Relaxed structures from a DFT study of CCHC(C)O adsorbed on Mo(321)

They can include metastable forms and reference structures, such as a clean host or a free molecule. Learned potentials proposed many of the starting structures, and made any amorphous part.

A slab (C4HMo66O), relaxed in rev-vdW-DF2 with the first 30 atoms held:
72
Lattice="9.9571 0 0 -1.9914 11.1768 0 0 0 22.5" pbc="T T F"
Mo 0 0 6
Mo 7.966 1.863 6
Mo 5.974 3.726 6
Mo 3.983 5.588 6
Mo 1.991 7.451 6
Mo 0 9.314 6
Mo 2.987 0.532 6.841
Mo 0.996 2.395 6.841
Mo 8.961 4.258 6.841
Mo 6.97 6.121 6.841
Mo 4.978 7.983 6.841
Mo 2.987 9.846 6.841
Mo 5.974 1.065 7.683
Mo 3.983 2.927 7.683
Mo 1.991 4.79 7.683
Mo 0 6.653 7.683
Mo 7.966 8.516 7.683
Mo 5.974 10.379 7.683
Mo 8.961 1.597 8.525
Mo 6.97 3.46 8.525
Mo 4.978 5.322 8.525
Mo 2.987 7.185 8.525
Mo 0.996 9.048 8.525
Mo -0.996 10.911 8.525
Mo 3.983 0.266 9.366
Mo 1.991 2.129 9.366
Mo 0 3.992 9.366
Mo 7.966 5.854 9.366
Mo 5.974 7.717 9.366
Mo 3.983 9.58 9.366
Mo 6.986 0.796 10.223
Mo 4.98 2.658 10.188
Mo 2.995 4.521 10.22
Mo 1.013 6.389 10.224
Mo -0.974 8.238 10.222
Mo 7.003 10.096 10.202
Mo 5.977 5.041 11.033
Mo 0.047 1.313 11.056
Mo 7.994 3.178 11.06
Mo 4.014 6.896 11.069
Mo 2.026 8.767 11.081
Mo 0.056 10.616 11.075
Mo 5.013 0.003 11.929
Mo 3.009 1.865 11.868
Mo 1.042 3.744 11.899
Mo -0.974 5.546 11.926
Mo 6.995 7.424 11.913
Mo 5.013 9.278 11.909
Mo 8.049 0.443 12.743
Mo 5.982 2.413 12.736
Mo 3.971 4.256 12.75
Mo 2.02 6.15 12.786
Mo 0.018 7.94 12.785
Mo 8.029 9.813 12.776
Mo 1.051 1.066 13.459
Mo 8.953 2.863 13.526
Mo 4.929 6.678 13.509
Mo 2.96 8.542 13.494
Mo 1.034 10.43 13.507
Mo 6.871 4.851 13.563
Mo 1.952 3.431 14.204
Mo 5.94 9.016 14.238
Mo 3.955 1.665 14.333
C 7.338 1.651 14.321
Mo -0.205 5.237 14.324
Mo 7.924 7.202 14.254
Mo 4.054 10.967 14.273
C 6.507 2.368 15.231
C 8.176 4.154 15.151
C 6.92 3.701 15.66
O 5.446 1.66 15.765
H 6.365 4.193 16.466

A slab (C4HMo66O), relaxed in rev-vdW-DF2 with the first 30 atoms held:
72
Lattice="9.9571 0 0 -1.9914 11.1768 0 0 0 22.5" pbc="T T F"
Mo 0 0 6
Mo 7.966 1.863 6
Mo 5.974 3.726 6
Mo 3.983 5.588 6
Mo 1.991 7.451 6
Mo 0 9.314 6
Mo 2.987 0.532 6.841
Mo 0.996 2.395 6.841
Mo 8.961 4.258 6.841
Mo 6.97 6.121 6.841
Mo 4.978 7.983 6.841
Mo 2.987 9.846 6.841
Mo 5.974 1.065 7.683
Mo 3.983 2.927 7.683
Mo 1.991 4.79 7.683
Mo 0 6.653 7.683
Mo 7.966 8.516 7.683
Mo 5.974 10.379 7.683
Mo 8.961 1.597 8.525
Mo 6.97 3.46 8.525
Mo 4.978 5.322 8.525
Mo 2.987 7.185 8.525
Mo 0.996 9.048 8.525
Mo -0.996 10.911 8.525
Mo 3.983 0.266 9.366
Mo 1.991 2.129 9.366
Mo 0 3.992 9.366
Mo 7.966 5.854 9.366
Mo 5.974 7.717 9.366
Mo 3.983 9.58 9.366
Mo 6.977 0.795 10.192
Mo 4.995 2.659 10.214
Mo 3.006 4.524 10.219
Mo 1.011 6.385 10.207
Mo -0.979 8.245 10.213
Mo 6.979 10.096 10.208
Mo 0.051 1.312 11.067
Mo 7.995 3.168 11.074
Mo 6.012 5.028 11.087
Mo 4.032 6.894 11.074
Mo 2.034 8.758 11.069
Mo 0.03 10.63 11.079
Mo 3.042 1.852 11.878
Mo 1.058 3.702 11.886
Mo -0.954 5.573 11.924
Mo 7.006 7.413 11.915
Mo 4.992 9.274 11.917
Mo 3.007 11.166 11.862
Mo 7.982 0.469 12.692
Mo 6.006 2.387 12.782
Mo 4.008 4.257 12.767
Mo 2.019 6.116 12.76
Mo 0.028 7.986 12.765
Mo 7.987 9.78 12.77
Mo 8.973 2.977 13.537
Mo 4.969 6.668 13.511
Mo 2.96 8.519 13.482
Mo 0.995 10.401 13.487
Mo 0.928 1.027 13.596
Mo 6.953 4.825 13.627
Mo 3.9 1.545 14.205
Mo 1.957 3.455 14.188
Mo 0.02 5.368 14.229
Mo 7.963 7.186 14.261
Mo 6.006 9.037 14.269
Mo 3.971 10.936 14.281
C 9.068 1.02 14.517
C 7.111 2.971 14.58
C 7.863 0.713 15.218
C 6.855 1.788 15.374
O 5.533 10.635 15.714
H 6.266 1.829 16.303

A slab (C4HMo66O), relaxed in rev-vdW-DF2 with the first 30 atoms held:
72
Lattice="9.9571 0 0 -1.9914 11.1768 0 0 0 22.5" pbc="T T F"
Mo 0 0 6
Mo 7.966 1.863 6
Mo 5.974 3.726 6
Mo 3.983 5.588 6
Mo 1.991 7.451 6
Mo 0 9.314 6
Mo 2.987 0.532 6.841
Mo 0.996 2.395 6.841
Mo 8.961 4.258 6.841
Mo 6.97 6.121 6.841
Mo 4.978 7.983 6.841
Mo 2.987 9.846 6.841
Mo 5.974 1.065 7.683
Mo 3.983 2.927 7.683
Mo 1.991 4.79 7.683
Mo 0 6.653 7.683
Mo 7.966 8.516 7.683
Mo 5.974 10.379 7.683
Mo 8.961 1.597 8.525
Mo 6.97 3.46 8.525
Mo 4.978 5.322 8.525
Mo 2.987 7.185 8.525
Mo 0.996 9.048 8.525
Mo -0.996 10.911 8.525
Mo 3.983 0.266 9.366
Mo 1.991 2.129 9.366
Mo 0 3.992 9.366
Mo 7.966 5.854 9.366
Mo 5.974 7.717 9.366
Mo 3.983 9.58 9.366
Mo 6.983 0.802 10.212
Mo 4.994 2.658 10.214
Mo 3.005 4.51 10.214
Mo 1.004 6.37 10.199
Mo -0.979 8.249 10.212
Mo 6.984 10.113 10.203
Mo 0.032 1.31 11.069
Mo 8.004 3.194 11.091
Mo 6.018 5.038 11.094
Mo 4.021 6.891 11.071
Mo 2.026 8.746 11.073
Mo 0.039 10.615 11.061
Mo 3.01 1.806 11.893
Mo 1.028 3.701 11.916
Mo -0.944 5.591 11.866
Mo 7.04 7.431 11.891
Mo 5.017 9.31 11.912
Mo 3.028 11.14 11.897
Mo 2.033 6.12 12.738
Mo 8.002 0.532 12.753
Mo 6.009 2.332 12.772
Mo 4.045 4.146 12.798
Mo 0.019 7.961 12.754
Mo 7.985 9.84 12.761
Mo 0.945 1.077 13.493
Mo 8.945 2.976 13.498
Mo 4.982 6.761 13.536
Mo 0.965 10.376 13.496
Mo 6.926 4.788 13.615
Mo 2.945 8.564 13.601
Mo 3.943 1.487 14.21
Mo 1.955 3.424 14.245
Mo 7.987 7.166 14.202
Mo 5.971 9.121 14.23
Mo 3.974 10.9 14.242
Mo -0.05 5.336 14.3
C 5.122 4.912 14.568
C 3.043 6.718 14.552
C 2.813 5.483 15.221
C 3.932 4.508 15.262
O 1.601 5.041 15.711
H 3.96 3.771 16.085

A slab (C4HMo66O), relaxed in rev-vdW-DF2 with the first 30 atoms held:
72
Lattice="9.9571 0 0 -1.9914 11.1768 0 0 0 22.5" pbc="T T F"
Mo 0 0 6
Mo 7.966 1.863 6
Mo 5.974 3.726 6
Mo 3.983 5.588 6
Mo 1.991 7.451 6
Mo 0 9.314 6
Mo 2.987 0.532 6.841
Mo 0.996 2.395 6.841
Mo 8.961 4.258 6.841
Mo 6.97 6.121 6.841
Mo 4.978 7.983 6.841
Mo 2.987 9.846 6.841
Mo 5.974 1.065 7.683
Mo 3.983 2.927 7.683
Mo 1.991 4.79 7.683
Mo 0 6.653 7.683
Mo 7.966 8.516 7.683
Mo 5.974 10.379 7.683
Mo 8.961 1.597 8.525
Mo 6.97 3.46 8.525
Mo 4.978 5.322 8.525
Mo 2.987 7.185 8.525
Mo 0.996 9.048 8.525
Mo -0.996 10.911 8.525
Mo 3.983 0.266 9.366
Mo 1.991 2.129 9.366
Mo 0 3.992 9.366
Mo 7.966 5.854 9.366
Mo 5.974 7.717 9.366
Mo 3.983 9.58 9.366
Mo 6.985 0.79 10.22
Mo 4.993 2.652 10.226
Mo 2.98 4.529 10.171
Mo 1 6.387 10.188
Mo -0.973 8.253 10.213
Mo 6.987 10.107 10.21
Mo 0.038 1.304 11.065
Mo 7.994 3.181 11.074
Mo 6.021 5.045 11.07
Mo 4.009 6.896 11.06
Mo 2.028 8.751 11.084
Mo 0.046 10.62 11.077
Mo 3.014 1.84 11.921
Mo 1.009 3.719 11.851
Mo -0.918 5.591 11.885
Mo 7.044 7.429 11.887
Mo 5.007 9.281 11.929
Mo 3.021 11.131 11.927
Mo 3.978 4.199 12.683
Mo 8.003 0.51 12.775
Mo 6.013 2.329 12.825
Mo 2.027 6.113 12.797
Mo 0.03 8.002 12.774
Mo 7.984 9.832 12.757
Mo 0.998 1.105 13.48
Mo 8.959 2.959 13.474
Mo 6.925 4.774 13.549
Mo 0.97 10.385 13.515
Mo 4.966 6.719 13.554
Mo 2.952 8.523 13.657
Mo -0.03 5.263 14.228
Mo 7.938 7.163 14.2
Mo 5.988 9.03 14.224
Mo 4.044 1.633 14.3
Mo 1.873 3.454 14.301
Mo 3.943 10.884 14.257
C 5.289 3.755 14.373
C 3.07 6.572 14.587
C 4.125 4.27 15.039
C 3.953 5.743 15.361
O 3.351 3.271 15.704
H 4.339 6.082 16.332

A slab (C4HMo66O), relaxed in rev-vdW-DF2 with the first 30 atoms held:
72
Lattice="9.9571 0 0 -1.9914 11.1768 0 0 0 22.5" pbc="T T F"
Mo 0 0 6
Mo 7.966 1.863 6
Mo 5.974 3.726 6
Mo 3.983 5.588 6
Mo 1.991 7.451 6
Mo 0 9.314 6
Mo 2.987 0.532 6.841
Mo 0.996 2.395 6.841
Mo 8.961 4.258 6.841
Mo 6.97 6.121 6.841
Mo 4.978 7.983 6.841
Mo 2.987 9.846 6.841
Mo 5.974 1.065 7.683
Mo 3.983 2.927 7.683
Mo 1.991 4.79 7.683
Mo 0 6.653 7.683
Mo 7.966 8.516 7.683
Mo 5.974 10.379 7.683
Mo 8.961 1.597 8.525
Mo 6.97 3.46 8.525
Mo 4.978 5.322 8.525
Mo 2.987 7.185 8.525
Mo 0.996 9.048 8.525
Mo -0.996 10.911 8.525
Mo 3.983 0.266 9.366
Mo 1.991 2.129 9.366
Mo 0 3.992 9.366
Mo 7.966 5.854 9.366
Mo 5.974 7.717 9.366
Mo 3.983 9.58 9.366
Mo 6.976 0.793 10.189
Mo 4.976 2.651 10.187
Mo 3.004 4.523 10.213
Mo 1.014 6.386 10.207
Mo -0.986 8.25 10.227
Mo 6.981 10.106 10.23
Mo 8.013 3.188 11.031
Mo 0.037 1.307 11.091
Mo 6.018 5.022 11.084
Mo 4.026 6.893 11.075
Mo 2.023 8.754 11.073
Mo 0.025 10.642 11.09
Mo 3.028 1.861 11.892
Mo 1.09 3.712 11.877
Mo -0.955 5.572 11.921
Mo 6.993 7.403 11.936
Mo 5.01 9.289 11.904
Mo 2.994 11.154 11.897
Mo 7.936 0.575 12.699
Mo 5.927 2.397 12.705
Mo 4.01 4.27 12.778
Mo 2.004 6.106 12.763
Mo 0.003 7.983 12.768
Mo 8.002 9.824 12.829
Mo 9.018 3.012 13.489
Mo 4.944 6.634 13.499
Mo 2.949 8.481 13.507
Mo 0.992 10.432 13.496
Mo 0.915 1.035 13.62
Mo 6.951 4.738 13.564
Mo 1.99 3.417 14.21
Mo -0.004 5.332 14.237
Mo 7.927 7.12 14.228
Mo 3.975 1.584 14.326
C 7.308 2.311 14.329
Mo 5.971 9.192 14.257
Mo 3.89 10.774 14.298
C 7.121 11.156 14.443
C 7.032 1.229 15.235
C 8.009 0.091 15.45
O 5.765 1.107 15.781
H 6.17 10.978 16.504
